Relaxed structures from a DFT study of a Ga dangling bond (backed by two As and one O) near the interface of Al2O3 on cation-terminated In0.5Ga0.5As(001)

They can include metastable forms and reference structures, such as a clean host or a free molecule. Learned potentials proposed many of the starting structures, and made any amorphous part.

A reaction's end (Al58As48Ga28H3In28O98, net moment 1 μB), relaxed in r2SCAN:
263
Lattice="11.849 0 0 0 11.7451 0 0.4268 0.5867 31.418" pbc="T T T"
In 0.476 0.117 0.049
In 6.534 5.619 0.018
Ga 9.139 3.153 0.11
O 7.845 10.717 0.139
H 5.663 1.929 0.184
Ga 2.66 3.32 0.212
In 5.988 0.193 0.321
In 11.431 6.669 0.283
Ga 8.945 9.351 0.829
Ga 2.953 9.188 0.862
As 4.425 4.707 1.521
As 10.303 4.739 1.669
As 7.564 7.484 1.725
As 1.722 1.664 1.811
As 7.844 1.847 1.808
As 1.6 7.467 1.82
As 10.591 10.763 1.887
As 4.493 10.633 1.995
In 0.106 3.229 3.113
In 5.977 3.263 3.097
Ga 3.161 6.078 3.184
Ga 8.919 6.099 3.239
Ga 9.14 0.319 3.308
In 6.046 8.967 3.278
In 0.134 9.1 3.314
Ga 3.06 0.336 3.373
As 1.738 4.644 4.636
As 7.68 10.533 4.649
As 4.5 1.792 4.718
As 10.39 1.863 4.749
As 7.571 4.647 4.703
As 4.382 7.598 4.731
As 10.339 7.578 4.683
As 1.73 10.552 4.787
In 6.079 0.252 6.142
In 0.14 6.13 6.12
Ga 9.002 9.073 6.15
In 0.108 0.308 6.188
Ga 3.087 3.222 6.158
Ga 8.968 3.244 6.197
In 6.018 6.147 6.179
Ga 3.07 9.085 6.224
As 7.634 1.738 7.648
As 1.725 1.768 7.644
As 4.425 4.68 7.647
As 10.37 4.696 7.629
As 1.692 7.607 7.646
As 7.625 7.633 7.632
As 4.46 10.561 7.642
As 10.35 10.553 7.621
Ga 3.082 0.282 9.096
Ga 9 0.268 9.104
In 6.03 3.214 9.111
In 11.95 3.214 9.114
Ga 3.063 6.143 9.097
Ga 9.005 6.167 9.081
In 6.028 9.085 9.126
In 11.932 9.082 9.1
As 1.683 10.566 10.546
As 10.364 1.727 10.583
As 4.43 1.751 10.576
As 1.683 4.715 10.57
As 7.642 4.709 10.554
As 4.435 7.581 10.575
As 10.358 7.599 10.585
As 7.637 10.551 10.58
In 6.068 0.313 12.038
Ga 3.048 3.241 11.999
Ga 9.007 3.242 12.012
Ga 3.021 9.053 11.969
Ga 8.978 9.053 12.034
In 11.954 0.261 12.078
In 6.063 6.152 12.078
In 11.955 6.154 12.096
As 4.409 10.516 13.358
As 1.67 1.834 13.484
As 7.646 1.83 13.495
As 4.427 4.667 13.491
As 10.328 10.496 13.502
As 10.371 4.652 13.553
As 7.665 7.601 13.58
As 1.681 7.663 13.555
Ga 3.086 0.284 14.745
Ga 9.004 0.306 14.89
Ga 3.066 6.136 14.934
In 5.997 9.15 14.9
In 5.98 3.207 15.014
In 11.943 3.227 15.111
Ga 9.028 6.08 15.068
In 11.818 9.005 15.074
As 1.621 10.718 16.206
As 4.506 1.482 16.331
As 7.47 10.782 16.303
As 4.507 7.576 16.384
As 10.379 1.591 16.498
As 7.656 4.557 16.529
As 1.78 4.728 16.487
As 10.388 7.45 16.686
Ga 2.908 9.07 17.409
Ga 8.767 9.13 17.496
Ga 3.077 2.924 17.621
In 6.427 6.458 17.796
In 0.436 0.493 18.021
Ga 8.889 2.833 18.002
O 1.532 8.021 18.149
In 6.093 0.407 18.28
In 0.506 6.204 18.308
O 7.388 8.18 18.387
O 1.629 2.139 18.576
O 7.864 1.508 18.92
O 4.347 3.349 18.934
H 9.657 3.72 19.017
O 2.825 10.039 19.088
O 8.761 10.184 19.118
O 3.378 6.038 19.507
O 4.344 0.716 19.59
Al 1.367 9.003 19.588
O 5.741 10.267 19.667
O 0.743 4.638 19.761
Al 4.591 4.856 19.78
O 6.082 5.848 19.788
Al 7.236 9.315 19.757
O 11.514 9.35 19.831
O 11.679 11.776 19.952
Al 1.168 2.968 20.064
Al 10.209 10.657 20.124
Al 4.056 10.803 20.142
O 11.81 6.972 20.467
Al 4.394 2.263 20.565
Al 8.038 1.487 20.74
O 11.484 2.515 20.811
O 6.297 2.216 20.889
O 2.284 8.334 20.947
Al 3.118 6.828 20.995
O 9.6 0.504 21.111
O 2.619 2.942 21.08
Al 0.482 5.526 21.247
O 7.217 8.225 21.191
Al 11.027 8.353 21.334
O 4.774 4.037 21.366
Al 6.221 6.728 21.358
O 9.611 9.556 21.41
O 8.589 3.11 21.493
Al 11.445 0.859 21.631
O 3.216 10.629 21.798
Al 10.317 3.297 21.936
Al 6.732 3.701 21.903
O 7.368 11.932 21.903
O 2.147 5.672 21.99
O 4.574 6.941 21.983
O 4.328 1.214 22.157
O 10.983 4.919 22.23
O 1.271 0.932 22.377
Al 3.091 4.087 22.43
O 6.95 5.449 22.354
O 9.919 7.401 22.466
Al 8.517 8.563 22.491
O 0.358 9.06 22.519
Al 2.177 9.259 22.472
Al 6.01 1.099 22.592
Al 9 11.497 22.801
Al 2.898 12.123 22.802
O 10.883 11.449 23.03
O 11.03 2.32 23.238
O 6.542 2.705 23.351
Al 10.299 6.037 23.487
O 1.624 3.752 23.6
O 2.901 8.103 23.634
O 4.179 4.754 23.692
O 8.568 9.97 23.669
Al 1.064 2.063 23.786
Al 3.828 6.563 23.802
O 7.627 7.69 23.822
Al 11.823 10.227 23.819
O 8.848 1.173 23.944
Al 7.29 5.993 24.044
O 1.807 10.332 24.073
O 8.97 5.179 24.236
O 6.181 0.46 24.349
O 2.817 1.295 24.342
O 11.771 6.363 24.441
Al 7.34 1.779 24.601
Al 1.202 5.109 24.726
O 5.303 6.806 24.732
Al 10.33 1.675 24.888
Al 8.189 8.936 25.093
Al 2.418 8.979 25.1
O 12.108 1.445 25.224
Al 5.06 4.646 25.236
O 6.82 4.783 25.246
O 11.033 9.551 25.236
O 2.651 5.941 25.253
O 6.366 9.53 25.376
O 9.483 7.559 25.556
Al 8.555 4.141 25.707
Al 11.416 7.767 25.708
O 10.254 3.354 25.773
Al 6.086 11.213 25.815
Al 3.707 1.459 25.867
Al 5.412 8.15 25.904
O 4.651 3.015 25.951
O 7.846 2.52 26.068
O 1.258 8.309 26.215
O 3.742 8.747 26.222
O 9.766 0.492 26.26
O 1.049 4.301 26.305
O 4.578 11.785 26.51
O 8.6 9.694 26.695
Al 10.294 10.502 26.697
Al 0.75 1.043 26.834
O 4.553 5.345 26.902
Al 2.633 5.101 27.019
O 2.406 1.485 27.105
Al 11.432 3.665 27.084
Al 9.382 6.649 27.063
O 11.148 6.57 27.061
O 6.595 7.444 27.073
O 12.109 11.169 27.063
O 6.954 12.043 27.153
Al 8.468 1.256 27.349
O 8.746 5.029 27.263
Al 2.609 8.083 27.6
Al 4.876 3.647 27.726
O 11.563 2.067 27.865
O 1.922 6.443 27.988
Al 7.633 8.833 28.033
Al 5.62 6.311 28.124
O 3.119 3.797 28.194
O 10.817 9.455 28.215
Al 5.408 12.074 28.3
O 4.924 2.067 28.445
O 4.173 7.532 28.406
O 6.04 9.667 28.388
O 8.835 2.64 28.538
O 6.291 4.589 28.473
Al 12.111 6.208 28.462
O 8.868 7.469 28.473
Al 12.212 10.415 28.624
Al 3.091 1.942 28.741
Al 8.037 4.195 28.727
O 11.752 4.494 28.683
O 1.956 9.509 28.697
O 9.239 12.027 28.8
O 3.703 11.886 29.118
Al 10.541 1.421 29.214
Al 5.197 8.546 29.42
Al 9.986 8.485 29.468
O 8.416 9.5 29.547
O 6.194 7.096 29.744
O 11.426 7.191 29.692
O 11.745 11.775 29.72
Al 3.028 10.461 29.76
Al 8.075 11.167 29.796
O 6.494 11.941 29.752
O 1.733 2.129 29.906
Al 0.644 3.531 30.01
O 8.35 4.726 30.444
O 10.902 2.676 30.566
H 4.112 3.33 30.615
O 4.193 9.375 30.576
O 1.477 4.65 31.066
O 10.456 8.866 31.178
O 2.16 10.783 31.255

A reaction's end (Al58As48Ga28H3In28O98, net moment 1 μB), relaxed in r2SCAN:
263
Lattice="11.849 0 0 0 11.7451 0 0.4268 0.5867 31.418" pbc="T T T"
In 0.44 0.11 0.026
Ga 9.164 3.113 0.087
O 7.922 10.607 0.112
In 11.39 6.61 0.298
In 6.177 0.043 0.464
Ga 2.328 3.642 0.771
Ga 2.915 9.179 0.87
Ga 8.972 9.277 0.886
As 4.297 4.921 1.492
As 7.647 1.845 1.649
As 10.219 4.728 1.699
As 7.473 7.544 1.775
As 1.566 1.638 1.892
As 1.494 7.521 1.851
As 10.539 10.82 1.891
As 4.416 10.668 2.01
In 5.882 3.358 2.993
Ga 8.98 0.39 3.226
In 11.801 3.249 3.236
Ga 2.964 6.097 3.249
Ga 8.827 6.144 3.248
In 5.982 9.019 3.333
In 0.051 9.166 3.342
Ga 3.025 0.382 3.43
As 4.462 1.88 4.705
As 1.61 4.66 4.726
As 7.479 4.664 4.679
As 4.292 7.611 4.732
As 10.268 7.615 4.694
As 7.611 10.593 4.672
As 10.247 1.827 4.771
As 1.679 10.583 4.809
In 6.009 0.312 6.148
In 11.88 0.33 6.197
Ga 3.022 3.247 6.188
Ga 8.866 3.264 6.2
In 5.944 6.168 6.172
In 11.881 6.179 6.178
Ga 3.013 9.101 6.243
Ga 8.934 9.11 6.155
As 10.274 4.711 7.645
As 7.558 7.652 7.628
As 4.404 10.594 7.642
As 10.291 10.57 7.639
As 1.66 1.781 7.653
As 7.562 1.767 7.679
As 4.369 4.706 7.664
As 1.632 7.635 7.671
Ga 3.022 0.3 9.104
Ga 8.946 0.291 9.115
In 5.971 3.247 9.137
In 11.889 3.242 9.113
Ga 3.01 6.168 9.112
Ga 8.931 6.19 9.095
In 5.976 9.115 9.122
In 11.877 9.11 9.123
As 10.32 1.746 10.589
As 4.378 1.764 10.585
As 1.633 4.73 10.575
As 7.59 4.73 10.58
As 4.393 7.606 10.579
As 10.306 7.612 10.592
As 1.638 10.584 10.563
As 7.591 10.565 10.587
In 6.029 0.333 12.04
Ga 3.003 3.256 12.003
Ga 8.969 3.26 12.021
Ga 2.984 9.069 11.977
Ga 8.938 9.07 12.041
In 11.913 0.284 12.087
In 6.017 6.182 12.091
In 11.912 6.173 12.1
As 4.379 10.528 13.363
As 1.638 1.846 13.493
As 7.617 1.839 13.499
As 4.391 4.679 13.492
As 10.296 10.509 13.508
As 10.343 4.663 13.56
As 7.637 7.615 13.59
As 1.651 7.672 13.558
Ga 3.061 0.297 14.747
Ga 8.983 0.323 14.896
Ga 3.04 6.148 14.936
In 5.974 9.169 14.903
In 5.955 3.221 15.01
In 11.924 3.243 15.117
Ga 9.004 6.089 15.072
In 11.795 9.018 15.073
As 1.605 10.722 16.208
As 4.501 1.482 16.325
As 7.463 10.784 16.311
As 4.495 7.583 16.379
As 10.371 1.601 16.503
As 7.636 4.56 16.529
As 1.772 4.73 16.492
As 10.379 7.452 16.686
Ga 2.902 9.075 17.402
Ga 8.766 9.131 17.496
Ga 3.085 2.925 17.617
In 6.416 6.468 17.789
In 0.434 0.499 18.02
Ga 8.885 2.845 18.002
O 1.539 8.016 18.149
In 6.102 0.409 18.275
In 0.5 6.205 18.307
O 7.386 8.182 18.386
O 1.643 2.133 18.574
O 7.88 1.503 18.918
O 4.362 3.339 18.931
H 9.647 3.741 19.014
O 2.833 10.036 19.086
O 8.775 10.174 19.125
O 3.411 6.033 19.504
O 4.358 0.708 19.586
Al 1.383 8.995 19.59
O 5.752 10.257 19.676
O 0.775 4.634 19.758
Al 4.617 4.844 19.775
O 6.106 5.839 19.784
Al 7.247 9.311 19.761
O 11.53 9.339 19.833
O 11.702 11.763 19.954
Al 1.192 2.964 20.061
Al 10.229 10.647 20.124
Al 4.071 10.794 20.138
O 11.835 6.965 20.469
Al 4.414 2.252 20.561
Al 8.061 1.473 20.736
O 11.507 2.505 20.798
O 6.318 2.2 20.885
O 2.309 8.324 20.945
Al 3.15 6.822 20.991
O 9.623 0.493 21.11
O 2.643 2.934 21.08
Al 0.518 5.519 21.244
O 7.243 8.215 21.191
Al 11.05 8.347 21.335
O 4.802 4.026 21.361
Al 6.248 6.717 21.353
O 9.635 9.554 21.419
O 8.614 3.097 21.487
Al 11.47 0.853 21.63
O 3.241 10.616 21.797
Al 10.344 3.289 21.924
Al 6.756 3.686 21.892
O 7.391 11.916 21.901
O 2.182 5.666 21.989
O 4.603 6.934 21.985
O 4.352 1.2 22.154
O 11.019 4.907 22.221
O 6.981 5.435 22.341
O 1.301 0.919 22.372
Al 3.124 4.079 22.427
O 9.946 7.391 22.465
Al 8.54 8.551 22.491
O 0.386 9.051 22.518
Al 2.204 9.246 22.47
Al 6.033 1.084 22.586
Al 9.026 11.477 22.793
Al 2.926 12.106 22.802
O 10.909 11.439 23.033
O 11.064 2.304 23.221
O 6.568 2.691 23.342
Al 10.344 6.026 23.478
O 1.659 3.743 23.599
O 2.927 8.092 23.635
O 4.212 4.743 23.689
O 8.589 9.955 23.67
Al 1.1 2.054 23.774
Al 3.855 6.552 23.796
O 7.649 7.671 23.822
Al 11.853 10.218 23.817
O 8.878 1.16 23.931
Al 7.346 5.966 24.023
O 1.837 10.324 24.071
O 9.015 5.15 24.204
O 2.854 1.286 24.34
O 11.816 6.345 24.436
O 6.21 12.196 24.356
Al 7.372 1.767 24.585
Al 1.248 5.094 24.732
O 5.318 6.784 24.746
Al 10.371 1.647 24.864
Al 8.214 8.918 25.092
Al 2.448 8.972 25.1
O 12.148 1.421 25.206
Al 5.096 4.667 25.239
O 6.863 4.77 25.23
O 11.066 9.528 25.23
O 2.694 5.926 25.263
O 6.389 9.524 25.38
O 9.523 7.535 25.538
Al 8.607 4.113 25.671
Al 11.458 7.749 25.7
O 10.305 3.326 25.751
Al 6.112 11.207 25.827
Al 3.749 1.458 25.861
Al 5.434 8.14 25.898
O 4.686 3.02 25.96
O 7.883 2.498 26.055
O 1.294 8.294 26.215
O 3.772 8.747 26.221
O 9.807 12.205 26.236
O 1.102 4.282 26.309
O 4.615 11.795 26.524
O 8.63 9.671 26.688
Al 10.328 10.472 26.691
Al 0.791 1.02 26.816
O 4.6 5.341 26.922
Al 2.68 5.091 27.036
Al 9.428 6.632 27.047
O 12.15 11.145 27.04
O 2.443 1.483 27.101
Al 11.476 3.647 27.074
O 11.193 6.552 27.053
O 6.62 7.456 27.072
O 8.81 5.005 27.21
O 6.988 12.023 27.18
Al 8.518 1.213 27.32
Al 2.647 8.077 27.604
Al 4.933 3.639 27.725
O 11.627 2.053 27.852
O 1.962 6.434 27.996
Al 7.652 8.811 28.029
Al 5.673 6.31 28.137
O 3.181 3.794 28.231
O 10.853 9.436 28.213
Al 5.459 12.058 28.345
O 4.211 7.539 28.41
O 6.069 9.698 28.438
O 4.965 2.068 28.484
O 8.955 2.595 28.474
O 6.372 4.562 28.451
Al 12.147 6.197 28.464
O 8.9 7.441 28.455
Al 0.398 10.401 28.607
Al 3.123 1.925 28.729
Al 8.135 4.15 28.655
O 11.811 4.474 28.679
O 1.992 9.505 28.692
O 9.276 11.989 28.778
O 3.745 11.876 29.122
Al 10.55 1.43 29.171
Al 5.227 8.54 29.448
Al 10.009 8.461 29.462
O 8.447 9.473 29.515
O 6.243 7.098 29.73
O 11.457 7.179 29.689
O 11.785 11.781 29.676
Al 3.053 10.458 29.765
Al 8.11 11.136 29.777
O 6.558 12.015 29.824
O 1.837 2.163 29.962
Al 0.687 3.517 30.015
O 8.567 4.679 30.293
O 10.965 2.632 30.564
H 5.198 2.679 30.605
O 4.198 9.364 30.599
O 1.395 4.722 31.095
O 10.437 8.802 31.195
O 2.159 10.799 31.241
H 5.15 2.93 31.314
In 7.14 6.135 31.364

A reaction's end (Al58As48Ga28H3In28O98, net moment 1 μB), relaxed in r2SCAN under constraints:
263
Lattice="11.849 0 0 0 11.7451 0 0.4268 0.5867 31.418" pbc="T T T"
In 6.527 5.614 0.022
In 0.486 0.118 0.057
Ga 9.104 3.126 0.117
Ga 2.658 3.378 0.205
O 7.817 10.605 0.155
In 11.426 6.601 0.275
In 6.057 0.18 0.394
H 4.422 0.967 0.56
Ga 8.961 9.3 0.838
Ga 2.921 9.151 0.871
As 4.409 4.734 1.541
As 7.698 1.782 1.67
As 10.284 4.702 1.669
As 7.583 7.442 1.741
As 1.75 1.669 1.795
As 1.556 7.447 1.829
As 10.57 10.776 1.874
As 4.452 10.532 2.092
In 0.099 3.204 3.101
In 5.973 3.246 3.07
Ga 9.068 0.367 3.229
Ga 3.129 6.079 3.196
Ga 8.924 6.058 3.254
In 6.103 8.896 3.327
In 0.101 9.107 3.308
Ga 3.037 0.329 3.395
As 1.715 4.631 4.638
As 7.68 10.547 4.639
As 4.491 1.793 4.713
As 10.353 1.846 4.717
As 7.546 4.626 4.7
As 4.347 7.596 4.745
As 10.323 7.572 4.683
As 1.694 10.548 4.797
In 6.063 0.248 6.136
In 0.124 6.125 6.121
Ga 8.994 9.077 6.146
In 11.914 0.316 6.177
Ga 3.07 3.215 6.154
Ga 8.957 3.232 6.185
In 6.01 6.135 6.18
Ga 3.046 9.098 6.238
As 7.624 1.73 7.644
As 1.702 1.76 7.634
As 4.406 4.675 7.645
As 10.352 4.689 7.624
As 1.678 7.602 7.648
As 7.611 7.634 7.625
As 4.448 10.564 7.645
As 10.336 10.55 7.627
Ga 3.063 0.286 9.092
Ga 8.985 0.264 9.107
In 6.023 3.211 9.105
In 11.938 3.213 9.109
Ga 3.051 6.143 9.1
Ga 8.994 6.165 9.076
In 6.016 9.083 9.125
In 11.921 9.081 9.102
As 1.673 10.565 10.546
As 10.354 1.726 10.581
As 4.418 1.752 10.571
As 1.671 4.713 10.569
As 7.631 4.707 10.552
As 4.426 7.58 10.575
As 10.346 7.596 10.583
As 7.623 10.547 10.582
In 6.057 0.315 12.036
Ga 3.039 3.241 11.998
Ga 8.998 3.241 12.011
Ga 3.012 9.053 11.969
Ga 8.968 9.051 12.034
In 11.945 0.261 12.078
In 6.054 6.152 12.078
In 11.945 6.154 12.095
As 4.401 10.516 13.358
As 1.663 1.833 13.484
As 7.638 1.829 13.494
As 4.419 4.666 13.49
As 10.32 10.495 13.502
As 10.363 4.651 13.553
As 7.658 7.599 13.58
As 1.673 7.662 13.554
Ga 3.079 0.285 14.745
Ga 8.998 0.306 14.889
Ga 3.06 6.136 14.934
In 5.992 9.151 14.899
In 5.974 3.207 15.014
In 11.938 3.227 15.111
Ga 9.023 6.08 15.069
In 11.812 9.005 15.074
As 1.616 10.718 16.207
As 4.503 1.48 16.332
As 7.466 10.781 16.304
As 4.503 7.576 16.383
As 10.375 1.591 16.498
As 7.65 4.556 16.53
As 1.776 4.727 16.488
As 10.384 7.449 16.686
Ga 2.906 9.071 17.408
Ga 8.765 9.13 17.496
Ga 3.077 2.924 17.623
In 6.424 6.459 17.795
In 0.434 0.495 18.021
Ga 8.886 2.833 18.003
O 1.532 8.021 18.15
In 6.093 0.408 18.281
In 0.506 6.203 18.309
O 7.386 8.181 18.387
O 1.628 2.139 18.578
O 7.863 1.508 18.923
O 4.348 3.347 18.936
H 9.655 3.72 19.018
O 2.825 10.04 19.087
O 8.761 10.184 19.119
O 3.381 6.037 19.507
O 4.345 0.717 19.594
Al 1.368 9.003 19.588
O 5.742 10.267 19.67
O 0.746 4.638 19.763
Al 4.593 4.854 19.781
O 6.083 5.847 19.788
Al 7.236 9.315 19.758
O 11.516 9.351 19.832
O 11.68 11.777 19.953
Al 1.17 2.968 20.067
Al 10.21 10.657 20.125
Al 4.057 10.803 20.143
O 11.813 6.973 20.468
Al 4.397 2.262 20.569
Al 8.038 1.487 20.744
O 11.487 2.515 20.815
O 6.298 2.216 20.893
O 2.287 8.334 20.947
Al 3.121 6.827 20.994
O 9.601 0.504 21.113
O 2.621 2.941 21.082
Al 0.484 5.526 21.249
O 7.219 8.225 21.192
Al 11.029 8.354 21.334
O 4.776 4.037 21.368
Al 6.224 6.727 21.358
O 9.613 9.557 21.41
O 8.591 3.109 21.497
Al 11.448 0.859 21.632
O 3.218 10.63 21.798
Al 10.32 3.297 21.94
Al 6.735 3.7 21.906
O 7.369 11.934 21.91
O 2.15 5.673 21.991
O 4.576 6.94 21.983
O 4.33 1.213 22.164
O 10.985 4.92 22.232
O 1.274 0.932 22.381
Al 3.095 4.087 22.431
O 6.953 5.45 22.355
O 9.92 7.402 22.465
Al 8.518 8.564 22.493
O 0.362 9.061 22.52
Al 2.181 9.259 22.471
Al 6.011 1.098 22.601
Al 9.003 11.498 22.803
Al 2.9 12.12 22.81
O 10.887 11.449 23.028
O 11.033 2.322 23.244
O 6.546 2.705 23.355
Al 10.302 6.04 23.488
O 1.628 3.752 23.6
O 2.906 8.106 23.634
O 4.184 4.755 23.693
O 8.572 9.972 23.669
Al 1.066 2.064 23.789
Al 3.831 6.564 23.8
O 7.629 7.693 23.826
Al 11.829 10.23 23.818
O 8.854 1.17 23.95
Al 7.295 5.995 24.043
O 1.813 10.336 24.071
O 8.974 5.18 24.236
O 2.821 1.295 24.35
O 6.186 0.463 24.362
O 11.777 6.368 24.436
Al 7.347 1.781 24.604
Al 1.203 5.111 24.722
O 5.307 6.811 24.729
Al 10.333 1.676 24.896
Al 8.195 8.941 25.095
Al 2.424 8.983 25.1
O 12.112 1.446 25.228
Al 5.064 4.648 25.237
O 6.824 4.787 25.247
O 2.652 5.943 25.247
O 11.04 9.555 25.235
O 6.372 9.54 25.386
O 9.491 7.563 25.552
Al 8.558 4.141 25.709
Al 11.424 7.771 25.705
O 10.257 3.354 25.777
Al 6.093 11.222 25.836
Al 3.713 1.462 25.875
Al 5.418 8.155 25.896
O 4.656 3.02 25.956
O 7.85 2.521 26.07
O 1.265 8.315 26.216
O 3.749 8.751 26.221
O 9.771 0.495 26.275
O 1.049 4.306 26.302
O 4.587 11.798 26.527
O 8.609 9.697 26.695
Al 10.303 10.502 26.7
Al 0.756 1.042 26.837
O 4.555 5.357 26.9
Al 2.637 5.106 27.01
O 2.411 1.484 27.113
Al 11.437 3.662 27.086
Al 9.392 6.65 27.057
O 11.157 6.568 27.052
O 6.591 7.463 27.081
O 12.118 11.167 27.061
O 6.962 12.048 27.18
O 8.747 5.035 27.258
Al 8.475 1.264 27.366
Al 2.619 8.091 27.603
Al 4.876 3.658 27.729
O 11.57 2.065 27.869
O 1.934 6.447 27.983
Al 7.644 8.836 28.035
Al 5.619 6.324 28.128
O 3.116 3.802 28.181
O 10.834 9.451 28.214
Al 5.426 12.098 28.336
O 4.181 7.549 28.415
O 6.063 9.694 28.432
O 4.926 2.086 28.464
O 8.828 2.653 28.537
O 6.29 4.603 28.471
Al 12.123 6.204 28.451
O 8.876 7.464 28.468
Al 12.228 10.411 28.621
Al 3.094 1.951 28.745
Al 8.036 4.207 28.723
O 11.757 4.493 28.682
O 1.974 9.516 28.7
O 9.246 12.037 28.828
O 3.717 11.894 29.13
Al 10.564 1.411 29.225
Al 5.207 8.556 29.436
Al 10 8.476 29.464
O 8.444 9.499 29.529
O 6.2 7.102 29.75
O 11.441 7.184 29.681
O 11.772 11.774 29.718
Al 3.042 10.469 29.771
Al 8.076 11.156 29.806
O 6.53 12.013 29.792
O 1.747 2.152 29.922
Al 0.635 3.539 30.022
O 8.335 4.732 30.444
H 4.105 3.529 30.539
O 10.901 2.671 30.57
O 4.198 9.377 30.594
O 1.447 4.676 31.081
O 10.458 8.82 31.184
O 2.165 10.78 31.264
